Relaxed structures: P63mc BeO(10-10) on C2/c CaGa4O7(20-1)

6 cells of BeO(10-10) on 1 of CaGa4O7(20-1), with [1-21-1] along [112]; the film is strained by +1.3% and −4.7% in the plane and +0.9% along its normal. The learned potential PET-MAD placed the film on the substrate, for up to three pairs of terminations. DFT then relaxed up to 6 Å on each side of the interface, with the rest of the substrate held and the rest of the film rigid, and the same atoms of each slab alone.

The interface (84 Be, 8 Ca, 32 Ga and 140 O atoms), relaxed in r2SCAN+rVV10:
264
Lattice="8.7373 0 0 3.9803 7.7781 0 0 0 50.4" pbc="T T F"
O 6.101 6.175 7.527
Ga 5.01 7.259 8.457
Ga 7.327 5.466 8.551
O 1.759 1.065 8.855
O 3.518 6.624 9.11
O 8.73 6.382 9.213
Ca 4.213 1.067 9.367
O 7.612 4.022 9.58
O 6.398 1.181 9.943
O 4.654 3.27 9.876
Ga 6.324 2.954 10.446
Ga 11.44 7.605 10.395
Ga 1.407 1.774 10.545
Ga 9.122 5.041 10.503
O 10.174 3.579 10.748
O 3.013 1.187 11.246
O 8.843 0.708 11.394
O 10.704 6.246 11.445
Ca 3.535 4.3 11.467
O 8.194 5.685 12.005
O 6.593 3.268 12.242
O 5.104 5.804 12.408
Ga 6.691 4.994 12.849
Ga 9.568 6.567 12.895
Ga 4.606 7.477 12.878
Ga 3.527 1.27 12.967
O 5.104 0.454 13.364
O 3.704 3.01 13.512
O 2.007 0.548 13.796
Ca 6.734 1.923 14.061
O 11.938 7.701 14.061
O 10.111 5.505 14.326
O 7.184 5.096 14.609
O 8.788 2.699 14.802
Ga 8.817 4.474 15.219
Ga 11.509 6.366 15.248
Ga 1.27 1.45 15.259
Ga 3.963 3.342 15.289
O 3.992 5.117 15.705
O 5.595 2.72 15.898
O 2.668 2.311 16.182
O 0.842 0.115 16.447
Ca 6.045 5.893 16.447
O 10.772 7.268 16.711
O 9.075 4.848 16.995
O 7.672 7.367 17.188
Ga 8.195 0.341 17.634
Ga 3.135 1.245 17.645
Ga 9.265 6.585 17.604
Ga 6.046 2.779 17.674
O 7.639 1.997 18.091
O 6.236 4.516 18.284
O 4.538 2.096 18.567
O 1.751 1.471 18.832
Ca 9.265 3.471 18.832
O 3.905 7.053 19.097
O 9.715 6.644 19.38
O 2.582 4.247 19.574
Ga 1.322 0.136 20.02
Ga 3.802 2.998 20.031
Ga 11.348 6.022 19.99
Ga 6.494 4.89 20.06
O 6.523 6.665 20.476
O 8.127 4.268 20.67
O 5.199 3.859 20.953
O 3.373 1.663 21.218
Ca 8.576 7.441 21.218
O 9.23 1.035 21.412
O 11.653 6.333 21.765
O 6.242 1.102 21.905
Ga 1.884 1.89 22.276
Ga 5.801 2.783 22.327
Ga 7.801 0.276 22.369
Ga 8.589 4.386 22.456
O 10.197 3.571 22.687
O 9.059 6.062 23.12
O 7.091 3.693 23.306
O 2.335 0.821 23.71
O 4.615 3.175 23.692
Ca 2.794 5.086 23.804
O 8.157 0.339 24.17
O 4.858 5.853 24.497
Ga 3.636 1.88 24.617
Ga 5.91 4.388 24.688
Ga 5.096 7.625 24.791
Ga 8.794 6.507 24.905
O 4.745 0.549 25.038
O 2.636 3.262 25.304
O 7.462 5.363 25.365
Ca 6.741 0.87 25.892
O 10.079 6.169 26.203
O 5.985 3.425 26.338
O 1.722 0.649 26.375
O 8.426 2.442 26.52
Ga 1.534 2.499 26.465
Ga 7.702 4.187 26.722
Be 9.938 5.787 27.79
Be 1.439 0.31 27.945
Be 5.601 3.049 27.902
O 4.941 1.644 28.011
O 2.617 2.97 28.02
O 7.246 0.45 28.052
Be 8.004 1.831 28.097
O 9.154 4.332 28.058
O 6.986 5.519 28.101
O 4.671 6.765 28.056
Be 3.354 4.348 28.223
Be 7.644 6.908 28.297
Be 3.58 1.778 28.74
O 11.272 5.55 28.743
Be 5.51 5.68 28.748
Be 12.051 7.028 28.73
O 2.825 0.32 28.805
Be 5.829 0.578 28.761
O 9.378 1.651 28.832
O 7.079 2.994 28.805
O 4.785 4.207 28.765
O 9.09 6.861 28.784
Be 10.012 3.15 28.892
Be 7.819 4.454 28.99
O 3.802 2.299 30.338
O 6.069 1.018 30.364
Be 9.064 1.153 30.368
Be 6.798 2.468 30.365
O 10.304 3.623 30.383
Be 4.558 3.748 30.364
O 8.08 4.922 30.444
Be 11.036 5.102 30.36
O 5.812 6.173 30.363
Be 8.835 6.389 30.386
O 12.298 7.485 30.359
Be 6.527 7.648 30.388
Be 4.687 1.188 31.148
Be 4.426 6.367 31.145
O 1.704 1.006 31.182
O 8.193 2.306 31.168
Be 2.444 2.473 31.162
O 5.937 3.601 31.168
Be 8.93 3.767 31.2
O 3.686 4.892 31.151
Be 6.661 5.079 31.184
O 10.194 6.208 31.178
O 7.932 7.493 31.168
Be 10.93 7.681 31.152
O 7.196 0.363 32.708
Be 1.443 0.532 32.725
O 4.947 1.66 32.708
Be 7.931 1.828 32.725
O 2.698 2.956 32.708
Be 5.682 3.125 32.725
O 9.186 4.252 32.708
Be 3.433 4.421 32.725
O 6.937 5.549 32.708
Be 9.921 5.717 32.725
O 4.688 6.845 32.708
Be 7.672 7.014 32.725
O 2.826 0.364 33.53
Be 5.813 0.532 33.512
O 9.314 1.661 33.53
Be 3.564 1.828 33.512
O 7.065 2.957 33.53
Be 10.052 3.124 33.512
O 4.816 4.254 33.53
Be 7.803 4.421 33.512
O 11.304 5.55 33.53
Be 5.554 5.717 33.512
O 9.055 6.846 33.53
Be 12.043 7.013 33.512
O 6.072 1.012 35.058
Be 9.056 1.18 35.075
O 3.823 2.308 35.058
Be 6.807 2.477 35.075
O 10.311 3.604 35.058
Be 4.558 3.773 35.075
O 8.062 4.901 35.058
Be 11.046 5.069 35.075
O 5.813 6.197 35.058
Be 8.797 6.366 35.075
O 12.301 7.493 35.058
Be 6.548 7.662 35.075
O 1.701 1.013 35.88
Be 4.689 1.18 35.862
O 8.19 2.309 35.88
Be 2.439 2.476 35.862
O 5.941 3.605 35.88
Be 8.928 3.773 35.862
O 3.692 4.902 35.88
Be 6.679 5.069 35.862
O 10.18 6.198 35.88
Be 4.43 6.365 35.862
O 7.931 7.494 35.88
Be 10.918 7.662 35.862
O 7.196 0.363 37.408
Be 1.443 0.532 37.425
O 4.947 1.66 37.408
Be 7.931 1.828 37.425
O 2.698 2.956 37.408
Be 5.682 3.125 37.425
O 9.186 4.252 37.408
Be 3.433 4.421 37.425
O 6.937 5.549 37.408
Be 9.921 5.717 37.425
O 4.688 6.845 37.408
Be 7.672 7.014 37.425
O 2.826 0.364 38.23
Be 5.813 0.532 38.212
O 9.314 1.661 38.23
Be 3.564 1.828 38.212
O 7.065 2.957 38.23
Be 10.052 3.124 38.212
O 4.816 4.254 38.23
Be 7.803 4.421 38.212
O 11.304 5.55 38.23
Be 5.554 5.717 38.212
O 9.055 6.846 38.23
Be 12.043 7.013 38.212
O 6.075 1.013 39.756
Be 9.059 1.191 39.783
O 3.826 2.309 39.756
Be 6.81 2.488 39.783
O 10.314 3.605 39.756
Be 4.561 3.784 39.783
O 8.065 4.902 39.756
Be 11.049 5.08 39.783
O 5.816 6.198 39.756
Be 8.8 6.377 39.783
O 12.305 7.494 39.756
Be 6.551 7.673 39.783
Be 4.682 1.167 40.513
Be 2.433 2.464 40.513
Be 8.921 3.76 40.513
Be 6.672 5.056 40.513
Be 4.423 6.353 40.513
Be 10.911 7.649 40.513
O 1.702 1.016 40.567
O 8.191 2.313 40.567
O 5.942 3.609 40.567
O 3.693 4.905 40.567
O 10.181 6.202 40.567
O 7.932 7.498 40.567
O 7.206 0.362 42.125
O 4.957 1.659 42.125
O 2.708 2.955 42.125
O 9.196 4.251 42.125
O 6.947 5.548 42.125
O 4.698 6.844 42.125
Be 1.444 0.545 42.216
Be 7.932 1.841 42.216
Be 5.683 3.138 42.216
Be 3.434 4.434 42.216
Be 9.922 5.73 42.216
Be 7.673 7.027 42.216
Be 5.744 0.401 42.638
Be 3.494 1.698 42.638
Be 9.983 2.994 42.638
Be 7.734 4.29 42.638
Be 5.485 5.587 42.638
Be 11.973 6.883 42.638
O 2.836 0.382 42.89
O 9.325 1.678 42.89
O 7.075 2.974 42.89
O 4.827 4.271 42.89
O 11.315 5.567 42.89
O 9.066 6.863 42.89

The strained slab of P63mc BeO(10-10) alone (84 Be and 84 O atoms), relaxed in r2SCAN+rVV10:
168
Lattice="8.7373 0 0 3.9803 7.7781 0 0 0 28" pbc="T T F"
O 7.204 0.381 6.567
O 4.955 1.678 6.567
O 2.706 2.974 6.567
O 9.194 4.27 6.568
O 6.945 5.567 6.567
O 4.696 6.863 6.567
Be 1.374 0.401 6.807
Be 7.862 1.696 6.807
Be 5.613 2.993 6.807
Be 3.364 4.289 6.807
Be 9.852 5.585 6.807
Be 7.603 6.882 6.807
Be 5.81 0.542 7.235
Be 3.562 1.839 7.234
Be 10.05 3.135 7.234
Be 7.801 4.432 7.234
Be 5.551 5.728 7.234
Be 12.04 7.024 7.235
O 2.833 0.357 7.326
O 9.321 1.653 7.326
O 7.073 2.95 7.326
O 4.824 4.246 7.327
O 11.312 5.542 7.326
O 9.063 6.838 7.326
O 6.072 1.012 8.897
Be 9.052 1.167 8.945
O 3.823 2.308 8.897
Be 6.803 2.463 8.944
O 10.311 3.605 8.897
Be 4.554 3.76 8.944
O 8.062 4.901 8.897
Be 11.043 5.056 8.944
O 5.813 6.197 8.897
Be 8.793 6.352 8.944
O 12.301 7.494 8.897
Be 6.544 7.649 8.944
O 1.706 1.009 9.707
Be 4.693 1.191 9.68
O 8.194 2.305 9.707
Be 2.444 2.487 9.68
O 5.945 3.602 9.707
Be 8.932 3.784 9.68
O 3.696 4.898 9.708
Be 6.683 5.08 9.68
O 10.184 6.194 9.707
Be 4.434 6.376 9.68
O 7.935 7.491 9.707
Be 10.923 7.673 9.68
O 7.197 0.361 11.24
O 4.948 1.658 11.24
O 2.699 2.954 11.24
O 9.187 4.25 11.24
O 6.938 5.547 11.24
O 4.689 6.843 11.24
Be 1.444 0.53 11.258
Be 7.932 1.827 11.258
Be 5.683 3.123 11.258
Be 3.434 4.419 11.258
Be 9.922 5.715 11.258
Be 7.673 7.012 11.258
Be 5.814 0.53 12.044
Be 3.565 1.826 12.044
Be 10.053 3.123 12.044
Be 7.804 4.419 12.044
Be 5.555 5.715 12.044
Be 12.043 7.011 12.044
O 2.827 0.363 12.062
O 9.315 1.659 12.062
O 7.066 2.955 12.062
O 4.817 4.252 12.062
O 11.305 5.548 12.062
O 9.056 6.844 12.062
O 6.072 1.01 13.59
Be 9.057 1.178 13.608
O 3.823 2.306 13.59
Be 6.808 2.475 13.608
O 10.312 3.602 13.59
Be 4.559 3.771 13.608
O 8.063 4.899 13.59
Be 11.047 5.067 13.608
O 5.814 6.195 13.59
Be 8.798 6.364 13.608
O 12.302 7.491 13.59
Be 6.549 7.66 13.608
O 1.702 1.011 14.413
Be 4.689 1.178 14.395
O 8.191 2.307 14.413
Be 2.44 2.474 14.395
O 5.941 3.603 14.413
Be 8.929 3.771 14.395
O 3.692 4.9 14.413
Be 6.68 5.067 14.395
O 10.181 6.196 14.413
Be 4.431 6.363 14.395
O 7.932 7.492 14.413
Be 10.919 7.66 14.395
O 7.197 0.361 15.94
O 4.948 1.658 15.94
O 2.699 2.954 15.94
O 9.187 4.25 15.94
O 6.938 5.547 15.94
O 4.689 6.843 15.94
Be 1.444 0.53 15.958
Be 7.932 1.827 15.958
Be 5.683 3.123 15.958
Be 3.434 4.419 15.958
Be 9.922 5.715 15.958
Be 7.673 7.012 15.958
Be 5.814 0.53 16.745
Be 3.565 1.826 16.745
Be 10.053 3.123 16.745
Be 7.804 4.419 16.745
Be 5.555 5.715 16.745
Be 12.043 7.011 16.745
O 2.827 0.363 16.763
O 9.315 1.659 16.763
O 7.066 2.955 16.763
O 4.817 4.252 16.763
O 11.305 5.548 16.763
O 9.056 6.844 16.763
O 6.076 1.011 18.288
Be 9.059 1.189 18.316
O 3.827 2.307 18.288
Be 6.811 2.486 18.316
O 10.315 3.603 18.288
Be 4.561 3.782 18.316
O 8.066 4.9 18.288
Be 11.05 5.078 18.316
O 5.817 6.196 18.288
Be 8.801 6.375 18.316
O 12.306 7.492 18.288
Be 6.552 7.671 18.316
Be 4.683 1.166 19.046
Be 2.434 2.462 19.046
Be 8.922 3.758 19.046
Be 6.673 5.055 19.046
Be 4.424 6.351 19.046
Be 10.912 7.647 19.046
O 1.703 1.014 19.1
O 8.192 2.311 19.1
O 5.943 3.607 19.1
O 3.694 4.903 19.1
O 10.182 6.2 19.1
O 7.933 7.496 19.1
O 7.207 0.36 20.658
Be 1.444 0.543 20.749
O 4.958 1.657 20.658
Be 7.933 1.839 20.749
O 2.709 2.953 20.658
Be 5.684 3.136 20.749
O 9.197 4.249 20.658
Be 3.435 4.432 20.749
O 6.948 5.546 20.658
Be 9.923 5.728 20.749
O 4.699 6.842 20.658
Be 7.674 7.025 20.749
Be 5.744 0.399 21.17
Be 3.495 1.696 21.17
Be 9.984 2.992 21.17
Be 7.735 4.288 21.17
Be 5.485 5.585 21.17
Be 11.974 6.881 21.17
O 2.837 0.38 21.423
O 9.325 1.676 21.423
O 7.076 2.972 21.423
O 4.827 4.269 21.423
O 11.316 5.565 21.423
O 9.067 6.861 21.423
